Relaxed structures from a DFT study of Cu substituting for W at the (114)[1-10] symmetric tilt grain boundary in C11b WSi2

They can include metastable forms and reference structures, such as a clean host or a free molecule. Learned potentials proposed many of the starting structures, and made any amorphous part.

A periodic cell (CuSi96W47), relaxed in r2SCAN with the first 24 atoms held:
144
Lattice="6.8128 -5.9878 0 6.8128 5.9878 0 0 0 24.0096" pbc="T T T"
Si 7.663 -3.423 0.211
Si 5.392 2.565 0.211
Si 9.934 2.565 0.211
W 2.41 -1.005 0.593
W 6.952 -1.005 0.593
W 11.494 -1.005 0.593
Si 2.732 1.498 1.086
Si 7.274 1.498 1.086
Si 11.815 1.498 1.086
Si 4.811 -1.777 1.706
Si 9.353 -1.777 1.706
Si 7.082 4.211 1.706
Si 1.899 0.114 22.129
Si 6.441 0.114 22.129
Si 10.982 0.114 22.129
Si 6.487 -2.533 22.416
Si 4.215 3.455 22.416
Si 8.757 3.455 22.416
W 6.388 -5.093 22.952
W 4.117 0.895 22.952
W 8.659 0.895 22.952
Si 4.546 -1.522 23.356
Si 9.088 -1.522 23.356
Si 6.817 4.466 23.356
W 7.193 -5.241 2.118
W 4.922 0.749 2.117
W 9.463 0.747 2.117
Si 7.096 -2.683 2.591
Si 4.825 3.305 2.592
Si 9.365 3.304 2.591
Si 2.604 -0.098 3.071
Si 7.147 -0.098 3.071
Si 11.688 -0.101 3.07
W 4.854 -3.526 3.568
W 9.396 -3.523 3.575
W 7.124 2.466 3.575
Si 4.862 -0.938 4.093
Si 9.405 -0.938 4.1
Si 7.134 5.05 4.1
Si 7.124 -4.375 4.544
Si 4.852 1.614 4.545
Si 9.394 1.613 4.544
W 2.59 -1.805 5.058
W 7.128 -1.806 5.054
W 4.86 4.177 5.067
Si 11.664 0.748 5.555
Si 2.575 0.759 5.562
Si 7.127 0.757 5.559
Si 4.852 -2.667 6.012
Si 9.39 -2.65 6.04
Si 7.123 3.334 6.039
W 0.306 -0.086 6.534
W 4.849 -0.083 6.54
W 9.393 -0.083 6.532
Si 7.115 -3.497 7.05
Si 4.846 2.501 7.057
Si 9.39 2.492 7.05
Si 2.563 -0.92 7.531
Si 7.121 -0.919 7.529
Si 11.653 -0.932 7.54
W 2.566 1.631 8.043
W 7.117 1.628 8.046
W 11.645 1.611 8.014
Si 4.834 -1.828 8.418
Si 9.368 -1.762 8.53
Si 7.098 4.228 8.532
Si 4.839 0.805 8.927
Si 7.112 -5.219 8.979
Si 9.385 0.768 8.98
W 7.068 -2.633 9.455
W 4.81 3.317 9.504
W 9.372 3.365 9.496
Si 2.552 -0.092 10.102
Si 7.13 -0.112 10.115
Si 11.663 -0.143 10.115
Si 4.828 -3.506 10.369
Si 9.383 -3.425 10.445
Si 7.13 2.531 10.427
Cu 4.933 -0.977 10.665
W 9.41 -0.871 10.968
W 7.161 5.105 10.959
Si 6.826 -4.419 11.335
Si 4.528 1.374 11.342
Si 9.124 1.582 11.372
Si 3.804 -2.478 12.209
Si 5.913 3.373 12.222
Si 8.225 -2.549 12.285
W 11.295 1.03 12.55
W 2.111 1.034 12.611
W 6.754 0.969 12.553
Si 1.867 -1.476 13.054
Si 10.911 -1.485 13.085
Si 6.408 -1.508 13.183
Si 6.575 -4.186 13.716
Si 4.279 1.767 13.702
Si 8.844 1.781 13.723
W 4.227 -0.76 14.138
W 6.459 5.239 14.105
W 8.747 -0.731 14.159
Si 4.292 -3.309 14.614
Si 8.827 -3.301 14.622
Si 6.55 2.682 14.594
Si 1.959 0.1 15.077
Si 6.503 0.115 15.095
Si 11.057 0.097 15.085
W 8.79 3.528 15.548
W 6.524 -2.47 15.611
W 4.25 3.524 15.579
Si 6.507 -5.046 16.108
Si 4.237 0.946 16.113
Si 8.778 0.943 16.118
Si 4.243 -1.608 16.558
Si 8.787 -1.61 16.577
Si 6.515 4.369 16.552
W 8.773 -4.183 17.07
W 6.501 1.811 17.071
W 11.041 1.809 17.066
Si 1.957 -0.759 17.57
Si 6.501 -0.754 17.581
Si 11.043 -0.757 17.573
Si 8.77 2.657 18.05
Si 6.5 -3.333 18.061
Si 4.226 2.657 18.052
W 4.22 0.082 18.537
W 8.767 0.086 18.545
W 13.307 0.081 18.532
Si 4.22 -2.49 19.07
Si 8.761 -2.49 19.073
Si 6.489 3.498 19.068
Si 6.491 0.925 19.549
Si 1.95 0.921 19.55
Si 11.035 0.922 19.551
W 1.94 -1.628 20.031
W 6.483 -1.629 20.038
W 11.025 -1.628 20.034
Si 6.495 -4.225 20.526
Si 4.225 1.764 20.526
Si 8.766 1.765 20.526
Si 4.191 -0.766 20.985
Si 8.733 -0.766 20.986
Si 6.462 5.221 20.984
W 4.242 -3.346 21.501
W 8.784 -3.348 21.502
W 6.513 2.642 21.503

A periodic cell (CuSi96W47), relaxed in r2SCAN with the first 24 atoms held:
144
Lattice="6.8128 -5.9878 0 6.8128 5.9878 0 0 0 24.0096" pbc="T T T"
Si 7.663 -3.423 0.211
Si 5.392 2.565 0.211
Si 9.934 2.565 0.211
W 2.41 -1.005 0.593
W 6.952 -1.005 0.593
W 11.494 -1.005 0.593
Si 2.732 1.498 1.086
Si 7.274 1.498 1.086
Si 11.815 1.498 1.086
Si 4.811 -1.777 1.706
Si 9.353 -1.777 1.706
Si 7.082 4.211 1.706
Si 1.899 0.114 22.129
Si 6.441 0.114 22.129
Si 10.982 0.114 22.129
Si 6.487 -2.533 22.416
Si 4.215 3.455 22.416
Si 8.757 3.455 22.416
W 6.388 -5.093 22.952
W 4.117 0.895 22.952
W 8.659 0.895 22.952
Si 4.546 -1.522 23.356
Si 9.088 -1.522 23.356
Si 6.817 4.466 23.356
W 7.216 -5.238 2.115
W 4.946 0.749 2.113
W 9.488 0.75 2.116
Si 7.115 -2.682 2.594
Si 4.844 3.306 2.592
Si 9.386 3.305 2.593
Si 2.632 -0.1 3.072
Si 7.175 -0.099 3.074
Si 11.717 -0.099 3.074
W 4.886 -3.524 3.569
W 9.428 -3.524 3.566
W 7.157 2.463 3.568
Si 4.904 -0.94 4.098
Si 9.445 -0.938 4.1
Si 7.175 5.051 4.101
Si 7.165 -4.374 4.549
Si 4.896 1.612 4.544
Si 9.436 1.613 4.549
W 2.638 -1.809 5.058
W 7.178 -1.808 5.062
W 4.909 4.18 5.057
Si 2.636 0.755 5.554
Si 7.177 0.755 5.564
Si 11.717 0.757 5.564
Si 4.909 -2.661 6.042
Si 9.45 -2.658 6.035
Si 7.179 3.331 6.04
W 0.373 -0.082 6.531
W 4.911 -0.089 6.526
W 9.453 -0.087 6.531
Si 4.92 2.487 7.044
Si 7.184 -3.499 7.063
Si 9.457 2.483 7.061
Si 2.644 -0.939 7.518
Si 7.184 -0.927 7.545
Si 11.73 -0.917 7.53
W 2.651 1.617 8.017
W 7.191 1.624 8.03
W 11.727 1.625 8.036
Si 4.917 -1.787 8.523
Si 9.444 -1.773 8.508
Si 7.186 4.227 8.52
Si 4.944 0.751 8.948
Si 7.199 -5.205 8.99
Si 9.472 0.752 8.981
W 7.174 -2.655 9.506
W 9.426 3.331 9.5
W 4.908 3.356 9.466
Si 2.673 -0.163 9.988
Si 7.222 -0.123 10.141
Si 11.748 -0.107 10.121
Si 9.502 -3.443 10.388
Si 7.176 2.544 10.426
Si 4.922 -3.476 10.452
W 4.992 -0.909 10.947
W 9.532 -0.942 10.94
W 7.255 5.133 10.957
Si 4.723 1.564 11.252
Si 6.928 -4.448 11.441
Si 9.11 1.492 11.371
Si 3.667 -2.562 12.235
Si 8.221 -2.615 12.224
Cu 2.638 0.779 12.159
Si 6.017 3.453 12.25
W 6.677 1.022 12.629
W 11.259 0.991 12.591
Si 6.332 -1.455 13.088
Si 10.877 -1.529 13.079
Si 1.798 -1.4 13.083
Si 4.273 1.79 13.661
Si 8.798 1.794 13.709
Si 6.514 -4.224 13.773
W 8.669 -0.777 14.112
W 4.123 -0.712 14.099
W 6.348 5.208 14.157
Si 4.237 -3.301 14.588
Si 8.716 -3.307 14.629
Si 6.505 2.671 14.606
Si 1.856 0.118 15.056
Si 6.446 0.109 15.089
Si 10.962 0.105 15.083
W 6.444 -2.452 15.584
W 4.173 3.511 15.569
W 8.738 3.522 15.582
Si 6.424 -5.062 16.138
Si 8.717 0.943 16.103
Si 4.164 0.951 16.092
Si 4.169 -1.605 16.551
Si 8.727 -1.618 16.551
Si 6.449 4.366 16.568
W 8.706 -4.184 17.073
W 6.445 1.803 17.074
W 10.984 1.806 17.07
Si 1.904 -0.751 17.558
Si 6.446 -0.754 17.575
Si 10.99 -0.762 17.572
Si 4.179 2.656 18.049
Si 8.722 2.66 18.044
Si 6.442 -3.331 18.058
W 4.177 0.085 18.535
W 8.721 0.079 18.534
W 13.263 0.079 18.55
Si 4.18 -2.488 19.066
Si 8.722 -2.493 19.069
Si 6.453 3.495 19.07
Si 6.457 0.922 19.549
Si 10.998 0.922 19.548
Si 1.914 0.921 19.552
W 1.913 -1.63 20.034
W 6.454 -1.629 20.035
W 10.996 -1.629 20.035
Si 6.471 -4.224 20.527
Si 4.2 1.765 20.524
Si 8.743 1.764 20.523
Si 4.17 -0.767 20.983
Si 8.714 -0.768 20.984
Si 6.442 5.219 20.988
W 4.226 -3.347 21.504
W 8.768 -3.347 21.507
W 6.498 2.639 21.504

A periodic cell (CuSi96W47), relaxed in r2SCAN with the first 24 atoms held:
144
Lattice="6.8128 -5.9878 0 6.8128 5.9878 0 0 0 24.0096" pbc="T T T"
Si 7.663 -3.423 0.211
Si 5.392 2.565 0.211
Si 9.934 2.565 0.211
W 2.41 -1.005 0.593
W 6.952 -1.005 0.593
W 11.494 -1.005 0.593
Si 2.732 1.498 1.086
Si 7.274 1.498 1.086
Si 11.815 1.498 1.086
Si 4.811 -1.777 1.706
Si 9.353 -1.777 1.706
Si 7.082 4.211 1.706
Si 1.899 0.114 22.129
Si 6.441 0.114 22.129
Si 10.982 0.114 22.129
Si 6.487 -2.533 22.416
Si 4.215 3.455 22.416
Si 8.757 3.455 22.416
W 6.388 -5.093 22.952
W 4.117 0.895 22.952
W 8.659 0.895 22.952
Si 4.546 -1.522 23.356
Si 9.088 -1.522 23.356
Si 6.817 4.466 23.356
W 7.196 -5.237 2.113
W 4.926 0.751 2.113
W 9.468 0.751 2.114
Si 7.099 -2.68 2.594
Si 4.828 3.308 2.594
Si 9.37 3.309 2.594
Si 2.608 -0.094 3.074
Si 7.151 -0.094 3.074
Si 11.692 -0.095 3.074
W 4.859 -3.519 3.568
W 9.401 -3.518 3.569
W 7.13 2.47 3.568
Si 4.869 -0.93 4.099
Si 9.411 -0.931 4.101
Si 7.14 5.057 4.102
Si 7.13 -4.367 4.548
Si 4.859 1.622 4.547
Si 9.401 1.621 4.548
W 2.596 -1.798 5.058
W 7.139 -1.799 5.059
W 4.867 4.19 5.061
Si 2.589 0.765 5.56
Si 7.131 0.768 5.562
Si 11.672 0.765 5.561
Si 4.859 -2.647 6.036
Si 9.402 -2.646 6.04
Si 7.131 3.342 6.04
W 0.317 -0.073 6.535
W 4.859 -0.072 6.525
W 9.4 -0.075 6.534
Si 7.126 -3.489 7.056
Si 4.857 2.502 7.059
Si 9.397 2.505 7.058
Si 2.582 -0.91 7.538
Si 7.123 -0.91 7.532
Si 11.668 -0.914 7.536
W 2.584 1.639 8.027
W 7.121 1.641 8.024
W 11.664 1.637 8.021
Si 4.841 -1.751 8.507
Si 9.386 -1.747 8.521
Si 7.114 4.23 8.524
Si 7.133 -5.205 8.977
Si 4.862 0.782 8.968
Si 9.394 0.791 8.976
W 7.095 -2.633 9.492
W 4.829 3.361 9.507
W 9.362 3.362 9.48
Si 2.583 -0.111 10.116
Si 7.126 -0.1 10.097
Si 11.654 -0.11 10.089
Si 9.41 -3.459 10.388
Si 4.839 -3.438 10.396
Si 7.133 2.542 10.421
W 4.892 -0.876 10.923
W 9.402 -0.876 10.946
W 7.163 5.116 10.972
Si 6.788 -4.449 11.341
Si 4.568 1.536 11.357
Si 9.13 1.563 11.367
Si 8.126 -2.589 12.122
Si 5.888 3.413 12.222
Si 3.749 -2.573 12.266
W 2.114 1.027 12.614
W 6.766 0.966 12.57
W 11.332 1.018 12.552
Si 6.311 -1.501 13.008
Si 1.833 -1.51 13.067
Si 10.788 -1.462 13.085
Si 6.594 -4.223 13.73
Si 8.882 1.68 13.736
Si 4.264 1.789 13.71
W 4.161 -0.756 14.125
W 6.46 5.227 14.118
Cu 8.635 -0.788 14.37
Si 4.293 -3.308 14.589
Si 8.801 -3.337 14.642
Si 6.556 2.668 14.568
Si 6.449 0.084 15.04
Si 1.936 0.074 15.078
Si 11.065 0.1 15.051
W 6.526 -2.466 15.591
W 4.223 3.53 15.564
W 8.784 3.489 15.572
Si 6.5 -5.067 16.109
Si 4.216 0.927 16.105
Si 8.775 0.966 16.15
Si 4.234 -1.617 16.55
Si 6.506 4.364 16.545
Si 8.769 -1.669 16.633
W 6.484 1.793 17.038
W 8.764 -4.202 17.075
W 11.04 1.799 17.05
Si 1.951 -0.773 17.569
Si 6.486 -0.763 17.568
Si 11.04 -0.765 17.564
Si 8.761 2.655 18.046
Si 6.491 -3.338 18.05
Si 4.219 2.648 18.051
W 4.213 0.073 18.537
W 8.759 0.076 18.527
W 13.301 0.072 18.534
Si 4.215 -2.494 19.065
Si 8.754 -2.503 19.081
Si 6.483 3.491 19.062
Si 6.481 0.915 19.547
Si 11.033 0.915 19.549
Si 1.945 0.908 19.554
W 1.936 -1.64 20.026
W 6.48 -1.633 20.034
W 11.019 -1.634 20.032
Si 6.492 -4.228 20.526
Si 4.222 1.759 20.525
Si 8.764 1.76 20.525
Si 4.188 -0.771 20.985
Si 8.73 -0.77 20.987
Si 6.458 5.216 20.985
W 8.783 -3.352 21.499
W 4.24 -3.35 21.494
W 6.512 2.638 21.492

A periodic cell (CuSi96W47), relaxed in r2SCAN with the first 24 atoms held:
144
Lattice="6.8128 -5.9878 0 6.8128 5.9878 0 0 0 24.0096" pbc="T T T"
Si 7.663 -3.423 0.211
Si 5.392 2.565 0.211
Si 9.934 2.565 0.211
W 2.41 -1.005 0.593
W 6.952 -1.005 0.593
W 11.494 -1.005 0.593
Si 2.732 1.498 1.086
Si 7.274 1.498 1.086
Si 11.815 1.498 1.086
Si 4.811 -1.777 1.706
Si 9.353 -1.777 1.706
Si 7.082 4.211 1.706
Si 1.899 0.114 22.129
Si 6.441 0.114 22.129
Si 10.982 0.114 22.129
Si 6.487 -2.533 22.416
Si 4.215 3.455 22.416
Si 8.757 3.455 22.416
W 6.388 -5.093 22.952
W 4.117 0.895 22.952
W 8.659 0.895 22.952
Si 4.546 -1.522 23.356
Si 9.088 -1.522 23.356
Si 6.817 4.466 23.356
W 7.21 -5.244 2.113
W 4.939 0.746 2.118
W 9.482 0.746 2.116
Si 7.109 -2.685 2.589
Si 4.838 3.301 2.594
Si 9.38 3.302 2.593
Si 2.625 -0.103 3.072
Si 7.167 -0.104 3.07
Si 11.709 -0.105 3.069
W 4.879 -3.529 3.562
W 9.417 -3.529 3.568
W 7.148 2.455 3.57
Si 4.887 -0.945 4.098
Si 9.438 -0.944 4.099
Si 7.163 5.038 4.098
Si 7.153 -4.385 4.534
Si 4.882 1.606 4.548
Si 9.428 1.608 4.546
W 2.625 -1.817 5.056
W 7.163 -1.816 5.063
W 4.893 4.166 5.059
Si 11.703 0.741 5.549
Si 2.617 0.745 5.56
Si 7.166 0.751 5.56
Si 4.885 -2.671 6.037
Si 9.437 -2.669 6.046
Si 7.165 3.312 6.036
W 0.353 -0.107 6.518
W 4.891 -0.096 6.541
W 9.445 -0.095 6.531
Si 7.158 -3.558 6.99
Si 4.895 2.475 7.062
Si 9.441 2.477 7.055
Si 2.618 -0.939 7.544
Si 7.174 -0.911 7.5
Si 11.71 -0.945 7.542
W 2.601 1.62 8.046
W 7.178 1.594 8.027
W 11.717 1.603 8.01
Si 4.859 -1.787 8.513
Si 9.429 -1.772 8.527
Si 7.161 4.188 8.508
Si 7.177 -5.262 8.961
Si 4.942 0.746 8.986
Si 9.473 0.756 8.99
Cu 7.093 -2.655 9.232
W 4.857 3.319 9.489
W 9.406 3.32 9.487
Si 2.684 -0.136 10.142
Si 11.759 -0.136 10.114
Si 7.259 -0.158 10.2
Si 5.01 -3.445 10.384
Si 9.382 -3.432 10.414
Si 7.141 2.496 10.408
W 5.02 -0.932 10.921
W 7.29 5.038 10.919
W 9.579 -0.907 10.961
Si 4.471 1.46 11.345
Si 9.062 1.488 11.348
Si 6.665 -4.639 11.449
Si 3.684 -2.586 12.156
Si 5.939 3.43 12.175
Si 8.334 -2.515 12.327
W 2.031 1.052 12.613
W 6.566 1.034 12.656
W 11.12 1.002 12.673
Si 1.832 -1.488 13.088
Si 6.389 -1.486 13.079
Si 10.911 -1.496 13.131
Si 6.496 -4.177 13.745
Si 4.231 1.79 13.707
Si 8.768 1.81 13.701
W 4.16 -0.735 14.098
W 8.7 -0.717 14.133
W 6.42 5.26 14.099
Si 4.212 -3.284 14.608
Si 8.766 -3.296 14.636
Si 6.487 2.704 14.612
Si 1.921 0.112 15.078
Si 6.459 0.115 15.093
Si 11.007 0.12 15.105
W 6.467 -2.449 15.585
W 4.195 3.538 15.585
W 8.737 3.543 15.576
Si 6.46 -5.037 16.114
Si 4.192 0.952 16.105
Si 8.73 0.963 16.113
Si 4.195 -1.599 16.547
Si 8.736 -1.597 16.564
Si 6.467 4.388 16.553
W 8.732 -4.173 17.075
W 6.457 1.818 17.078
W 11.002 1.818 17.08
Si 1.922 -0.748 17.571
Si 6.462 -0.746 17.575
Si 11.006 -0.748 17.578
Si 6.464 -3.322 18.054
Si 4.192 2.664 18.056
Si 8.734 2.667 18.052
W 4.191 0.09 18.538
W 8.733 0.09 18.542
W 13.276 0.09 18.54
Si 4.192 -2.482 19.068
Si 8.734 -2.483 19.071
Si 6.463 3.506 19.069
Si 1.925 0.927 19.551
Si 6.467 0.929 19.551
Si 11.009 0.929 19.552
W 1.92 -1.623 20.037
W 6.463 -1.623 20.037
W 11.004 -1.624 20.038
Si 6.478 -4.219 20.525
Si 4.207 1.768 20.525
Si 8.749 1.769 20.525
Si 4.177 -0.764 20.984
Si 8.718 -0.763 20.985
Si 6.448 5.224 20.985
W 4.231 -3.344 21.505
W 8.772 -3.344 21.506
W 6.502 2.644 21.505

A periodic cell (CuSi96W47), relaxed in r2SCAN with the first 24 atoms held:
144
Lattice="6.8128 -5.9878 0 6.8128 5.9878 0 0 0 24.0096" pbc="T T T"
Si 7.663 -3.423 0.211
Si 5.392 2.565 0.211
Si 9.934 2.565 0.211
W 2.41 -1.005 0.593
W 6.952 -1.005 0.593
W 11.494 -1.005 0.593
Si 2.732 1.498 1.086
Si 7.274 1.498 1.086
Si 11.815 1.498 1.086
Si 4.811 -1.777 1.706
Si 9.353 -1.777 1.706
Si 7.082 4.211 1.706
Si 1.899 0.114 22.129
Si 6.441 0.114 22.129
Si 10.982 0.114 22.129
Si 6.487 -2.533 22.416
Si 4.215 3.455 22.416
Si 8.757 3.455 22.416
W 6.388 -5.093 22.952
W 4.117 0.895 22.952
W 8.659 0.895 22.952
Si 4.546 -1.522 23.356
Si 9.088 -1.522 23.356
Si 6.817 4.466 23.356
W 7.198 -5.238 2.113
W 4.928 0.75 2.113
W 9.469 0.75 2.113
Si 7.1 -2.681 2.595
Si 4.829 3.308 2.595
Si 9.371 3.307 2.594
Si 2.61 -0.094 3.075
Si 7.153 -0.096 3.074
Si 11.694 -0.096 3.076
W 4.861 -3.521 3.568
W 9.403 -3.519 3.57
W 7.133 2.468 3.568
Si 4.872 -0.934 4.098
Si 9.414 -0.934 4.103
Si 7.143 5.054 4.101
Si 7.133 -4.37 4.549
Si 4.862 1.619 4.548
Si 9.405 1.617 4.549
W 2.6 -1.801 5.059
W 7.142 -1.803 5.059
W 4.871 4.188 5.062
Si 2.594 0.764 5.566
Si 7.135 0.761 5.559
Si 11.676 0.761 5.566
Si 4.864 -2.654 6.038
Si 9.406 -2.651 6.045
Si 7.136 3.338 6.038
W 0.322 -0.077 6.53
W 4.865 -0.078 6.523
W 9.405 -0.078 6.536
Si 7.131 -3.495 7.059
Si 4.862 2.501 7.062
Si 9.405 2.495 7.054
Si 2.588 -0.915 7.536
Si 7.13 -0.921 7.531
Si 11.669 -0.916 7.55
W 2.59 1.636 8.034
W 7.133 1.635 8.017
W 11.67 1.631 8.034
Si 4.842 -1.764 8.5
Si 9.384 -1.764 8.533
Si 7.117 4.226 8.515
Si 7.146 -5.223 8.974
Si 4.869 0.78 8.964
Si 9.412 0.778 8.982
W 7.093 -2.644 9.491
W 4.819 3.354 9.502
W 9.37 3.351 9.485
Si 2.613 -0.103 10.123
Si 7.134 -0.112 10.061
Si 11.671 -0.118 10.154
Si 4.852 -3.446 10.415
Si 9.37 -3.438 10.44
Si 7.117 2.533 10.399
W 4.923 -0.879 10.902
W 7.214 5.087 10.945
W 9.407 -0.879 10.983
Si 6.796 -4.477 11.334
Si 9.09 1.566 11.346
Si 4.54 1.525 11.351
Si 3.693 -2.545 12.215
Si 5.973 3.406 12.236
Si 8.192 -2.573 12.312
W 6.747 0.992 12.535
W 2.092 1.012 12.639
W 11.186 1.033 12.634
Si 6.277 -1.476 13.01
Si 1.802 -1.502 13.082
Si 10.921 -1.497 13.069
Si 6.541 -4.195 13.705
Si 4.256 1.809 13.702
Si 8.853 1.8 13.709
W 4.151 -0.733 14.085
W 8.759 -0.722 14.118
W 6.439 5.255 14.131
Si 4.291 -3.256 14.609
Si 8.821 -3.292 14.628
Si 6.537 2.669 14.593
Si 6.479 0.05 15.039
Si 1.92 0.1 15.1
Si 11.023 0.099 15.093
W 4.247 3.517 15.579
W 8.756 3.532 15.574
Cu 6.583 -2.591 15.783
Si 6.485 -5.074 16.128
Si 4.219 0.939 16.086
Si 8.758 0.945 16.087
Si 4.216 -1.62 16.535
Si 8.783 -1.617 16.534
Si 6.498 4.364 16.551
W 8.755 -4.185 17.078
W 6.484 1.782 17.052
W 11.03 1.809 17.066
Si 1.946 -0.765 17.57
Si 11.031 -0.765 17.57
Si 6.484 -0.746 17.586
Si 4.218 2.657 18.044
Si 8.754 2.658 18.041
Si 6.487 -3.376 18.096
W 4.21 0.077 18.521
W 8.755 0.077 18.52
W 13.293 0.066 18.547
Si 4.203 -2.497 19.062
Si 8.757 -2.495 19.064
Si 6.481 3.488 19.063
Si 6.483 0.919 19.541
Si 1.941 0.914 19.558
Si 11.025 0.919 19.552
W 1.935 -1.635 20.034
W 6.475 -1.632 20.022
W 11.017 -1.635 20.034
Si 6.489 -4.229 20.533
Si 4.218 1.763 20.522
Si 8.761 1.762 20.522
Si 4.183 -0.77 20.984
Si 8.732 -0.768 20.983
Si 6.457 5.213 20.986
W 4.239 -3.348 21.501
W 8.779 -3.348 21.501
W 6.509 2.635 21.492

A slab (CuSi96W47), relaxed in r2SCAN with the first 24 atoms held:
144
Lattice="6.8128 -5.9878 0 6.8128 5.9878 0 0 0 37.21" pbc="T T F"
Si 1.984 0.124 16.901
Si 6.526 0.124 16.901
Si 11.068 0.124 16.901
Si 6.538 -2.527 17.208
Si 4.267 3.461 17.208
Si 8.809 3.461 17.208
W 6.48 -5.102 17.763
W 4.209 0.886 17.763
W 8.751 0.886 17.763
Si 4.564 -1.54 18.155
Si 9.106 -1.54 18.155
Si 6.835 4.448 18.155
Si 7.688 -3.392 19.041
Si 5.416 2.596 19.041
Si 9.958 2.596 19.041
W 2.389 -0.975 19.374
W 6.931 -0.975 19.374
W 11.473 -0.975 19.374
Si 2.749 1.519 19.88
Si 7.291 1.519 19.88
Si 11.833 1.519 19.88
Si 4.812 -1.76 20.519
Si 9.355 -1.76 20.519
Si 7.083 4.228 20.519
Si 6.554 -5.511 6.496
Si 4.283 0.477 6.496
Si 8.825 0.477 6.496
W 2.011 0.802 7.521
W 6.553 0.802 7.521
W 11.095 0.802 7.521
Si 1.989 -1.669 7.926
Si 6.531 -1.669 7.926
Si 11.073 -1.669 7.926
Si 6.547 -4.018 8.268
Si 4.276 1.97 8.267
Si 8.818 1.97 8.267
W 4.269 -0.77 8.922
W 8.81 -0.77 8.922
W 6.54 5.218 8.922
Si 4.272 -3.313 9.293
Si 8.814 -3.313 9.293
Si 6.543 2.674 9.293
Si 1.999 0.069 9.886
Si 6.541 0.069 9.886
Si 11.083 0.069 9.886
W 6.542 -2.485 10.414
W 4.271 3.503 10.414
W 8.813 3.503 10.414
Si 6.541 -5.044 10.832
Si 4.27 0.944 10.832
Si 8.812 0.944 10.832
Si 4.27 -1.64 11.351
Si 8.812 -1.64 11.351
Si 6.541 4.347 11.351
W 8.813 -4.191 11.864
W 6.542 1.797 11.863
W 11.084 1.797 11.863
Si 2 -0.769 12.36
Si 6.541 -0.769 12.36
Si 11.083 -0.769 12.36
Si 6.542 -3.347 12.845
Si 4.271 2.641 12.845
Si 8.813 2.641 12.845
W 4.27 0.079 13.333
W 8.812 0.079 13.333
W 13.354 0.079 13.333
Si 4.269 -2.494 13.857
Si 8.811 -2.494 13.857
Si 6.54 3.494 13.857
Si 2.001 0.923 14.329
Si 6.542 0.923 14.329
Si 11.084 0.923 14.329
W 1.998 -1.629 14.84
W 6.54 -1.629 14.84
W 11.082 -1.629 14.84
Si 6.549 -4.224 15.323
Si 4.278 1.764 15.323
Si 8.82 1.764 15.323
Si 4.258 -0.766 15.773
Si 8.8 -0.766 15.773
Si 6.529 5.222 15.773
W 4.295 -3.345 16.298
W 8.837 -3.345 16.298
W 6.566 2.643 16.298
W 7.213 -5.219 20.923
W 4.94 0.768 20.924
W 9.48 0.768 20.923
Si 7.104 -2.66 21.408
Si 4.833 3.328 21.405
Si 9.376 3.328 21.408
Si 2.627 -0.078 21.881
Si 7.164 -0.078 21.881
Si 11.708 -0.076 21.878
W 4.872 -3.505 22.366
W 9.415 -3.504 22.37
W 7.141 2.484 22.37
Si 4.888 -0.915 22.927
Si 9.429 -0.913 22.919
Si 7.16 5.075 22.919
Si 7.147 -4.354 23.365
Si 4.876 1.632 23.364
Si 9.419 1.634 23.364
W 2.623 -1.786 23.86
W 7.158 -1.785 23.861
W 4.89 4.2 23.853
Si 2.606 0.775 24.375
Si 7.161 0.774 24.375
Si 11.695 0.773 24.375
Si 9.425 -2.636 24.845
Si 7.16 3.352 24.844
Si 4.887 -2.638 24.85
W 0.351 -0.068 25.347
W 9.42 -0.068 25.347
W 4.886 -0.064 25.375
Si 7.153 -3.498 25.864
Si 4.886 2.501 25.852
Si 9.431 2.49 25.863
Si 2.62 -0.913 26.389
Si 7.152 -0.912 26.389
Si 11.698 -0.908 26.358
W 2.614 1.649 26.804
W 7.159 1.65 26.804
W 11.7 1.633 26.784
Si 4.886 -1.835 27.311
Si 9.417 -1.783 27.316
Si 7.17 4.204 27.315
Si 7.132 -5.168 27.925
Si 9.454 0.82 27.927
Si 4.886 0.889 27.889
W 7.144 -2.62 28.301
W 4.887 3.398 28.254
W 9.442 3.365 28.298
Si 2.539 0.136 28.922
Si 7.234 0.132 28.918
Si 11.7 0.055 28.883
Si 4.886 -3.481 29.277
Si 9.575 -3.515 29.288
Si 7.015 2.471 29.285
Cu 4.886 -0.915 29.554
W 9.392 -1.07 29.69
W 7.194 4.915 29.689
Si 2.723 -1.414 30.662
Si 7.053 -1.409 30.666
Si 11.7 -1.351 30.718
